Relaxed crystal structures

Mn2In2Ge (P-3m1), relaxed in r2SCAN:
{"group": "P-3m1", "cell": {"a": 4.408, "c": 5.772}, "sites": [["Mn", "2d", "1/3", "2/3", 0.1148], ["In", "2d", "1/3", "2/3", 0.628], ["Ge", "1a", 0, 0, 0]]}
